Relaxed structures: In(101) on CaF2(110) (fluorite structure)

The metal film is strained to fit the substrate, and the learned potential PET-MAD placed it. DFT then relaxed the substrate's upper half and the film's two nearest planes, with the rest of the film rigid.

The strained film alone (44 In atoms), relaxed in r2SCAN+rVV10:
44
Lattice="0 5.4162 0 -19.149 0 0 0 0 29.887" pbc="T T F"
In -5.823 2.685 16.132
In -14.606 1.244 16.246
In -18.031 1.715 16.191
In -2.337 2.191 16.164
In -9.369 3.22 16.16
In -12.861 3.699 16.188
In -16.34 4.194 16.243
In -7.686 0.302 16.335
In -11.162 0.775 16.301
In -0.668 4.699 16.295
In -4.173 5.2 16.337
In -2.74 4.072 18.845
In -6.232 4.572 18.845
In -13.235 0.171 18.868
In -16.722 0.668 18.869
In -1.066 1.168 18.874
In -4.545 1.674 18.865
In -8.013 2.166 18.86
In -11.486 2.649 18.853
In -14.957 3.124 18.854
In -18.428 3.6 18.858
In -9.736 5.081 18.866
In -18.659 0.055 21.434
In -2.992 0.547 21.434
In -6.473 1.04 21.434
In -9.955 1.532 21.434
In -13.437 2.024 21.434
In -16.918 2.517 21.434
In -1.251 3.009 21.434
In -4.732 3.502 21.434
In -8.214 3.994 21.434
In -11.696 4.486 21.434
In -15.177 4.979 21.434
In -4.902 0.002 24.133
In -8.383 0.495 24.133
In -11.865 0.987 24.133
In -15.347 1.48 24.133
In -18.828 1.972 24.133
In -3.161 2.464 24.133
In -6.642 2.957 24.133
In -10.124 3.449 24.133
In -13.606 3.941 24.133
In -17.087 4.434 24.133
In -1.42 4.926 24.133

The substrate's slab alone (25 Ca and 50 F atoms), relaxed in r2SCAN+rVV10:
75
Lattice="0 5.4162 0 -19.149 0 0 0 0 29.887" pbc="T T F"
F -17.234 1.294 5.5
F -13.405 1.294 5.5
F -9.575 1.294 5.5
F -5.745 1.294 5.5
F -1.915 1.294 5.5
F -17.234 4.127 5.501
F -13.404 4.127 5.501
F -9.575 4.127 5.501
F -5.745 4.127 5.501
F -1.915 4.127 5.501
Ca -15.319 0.003 5.657
Ca -11.49 0.003 5.657
Ca -7.66 0.003 5.657
Ca -3.83 0.003 5.657
Ca 0 0.003 5.657
F -15.319 1.362 7.443
F -11.49 1.362 7.443
F -7.66 1.362 7.443
F -3.83 1.362 7.443
F 0 1.362 7.443
Ca -17.234 2.71 7.361
Ca -13.404 2.71 7.361
Ca -9.575 2.71 7.361
Ca -5.745 2.71 7.361
Ca -1.915 2.71 7.361
F -15.319 4.058 7.443
F -11.489 4.058 7.443
F -7.66 4.058 7.443
F -3.83 4.058 7.443
F 0 4.058 7.443
Ca -15.319 0 9.341
Ca -11.489 0 9.341
Ca -7.66 0 9.341
Ca -3.83 0 9.341
Ca 0 0 9.341
F -17.234 1.354 9.341
F -13.404 1.354 9.341
F -9.575 1.354 9.341
F -5.745 1.354 9.341
F -1.915 1.354 9.341
F -17.234 4.062 9.341
F -13.404 4.062 9.341
F -9.575 4.062 9.341
F -5.745 4.062 9.341
F -1.915 4.062 9.341
F -15.319 1.36 11.239
F -11.49 1.36 11.239
F -7.66 1.36 11.239
F -3.83 1.36 11.239
F 0 1.36 11.239
F -15.319 4.056 11.239
F -11.49 4.056 11.239
F -7.66 4.056 11.239
F -3.83 4.056 11.239
F 0 4.056 11.239
Ca -17.234 2.708 11.322
Ca -13.405 2.708 11.322
Ca -9.575 2.708 11.322
Ca -5.745 2.708 11.322
Ca -1.915 2.708 11.322
Ca -15.319 0.001 13.025
Ca -11.49 0.001 13.025
Ca -7.66 0.001 13.025
Ca -3.83 0.001 13.025
Ca 0 0.001 13.025
F -17.234 1.293 13.18
F -13.404 1.293 13.18
F -9.575 1.293 13.18
F -5.745 1.293 13.18
F -1.915 1.293 13.18
F -17.234 4.126 13.18
F -13.405 4.126 13.18
F -9.575 4.126 13.18
F -5.745 4.126 13.18
F -1.915 4.126 13.18

The strained film alone (44 In atoms), relaxed in r2SCAN+rVV10:
44
Lattice="0 5.4162 0 -19.149 0 0 0 0 29.887" pbc="T T F"
In -7.478 0.241 15.618
In -10.96 0.733 15.618
In -14.441 1.225 15.618
In -17.923 1.718 15.618
In -2.255 2.21 15.618
In -5.737 2.703 15.618
In -9.219 3.195 15.618
In -12.701 3.687 15.618
In -16.182 4.18 15.618
In -0.515 4.672 15.618
In -3.996 5.165 15.618
In -13.013 0.223 18.209
In -16.494 0.715 18.209
In -0.827 1.207 18.209
In -4.309 1.7 18.209
In -7.79 2.192 18.209
In -11.272 2.684 18.209
In -14.754 3.177 18.209
In -18.235 3.669 18.209
In -2.568 4.162 18.209
In -6.05 4.654 18.209
In -9.531 5.146 18.209
In -18.4 0.125 20.762
In -2.732 0.617 20.762
In -6.214 1.109 20.762
In -9.696 1.602 20.762
In -13.177 2.094 20.762
In -16.659 2.586 20.762
In -0.992 3.079 20.762
In -4.473 3.571 20.762
In -7.955 4.064 20.762
In -11.437 4.556 20.762
In -14.918 5.048 20.762
In -4.642 0.072 23.461
In -8.124 0.564 23.461
In -11.606 1.057 23.461
In -15.087 1.549 23.461
In -18.569 2.042 23.461
In -2.902 2.534 23.461
In -6.383 3.026 23.461
In -9.865 3.519 23.461
In -13.346 4.011 23.461
In -16.828 4.503 23.461
In -1.161 4.996 23.461
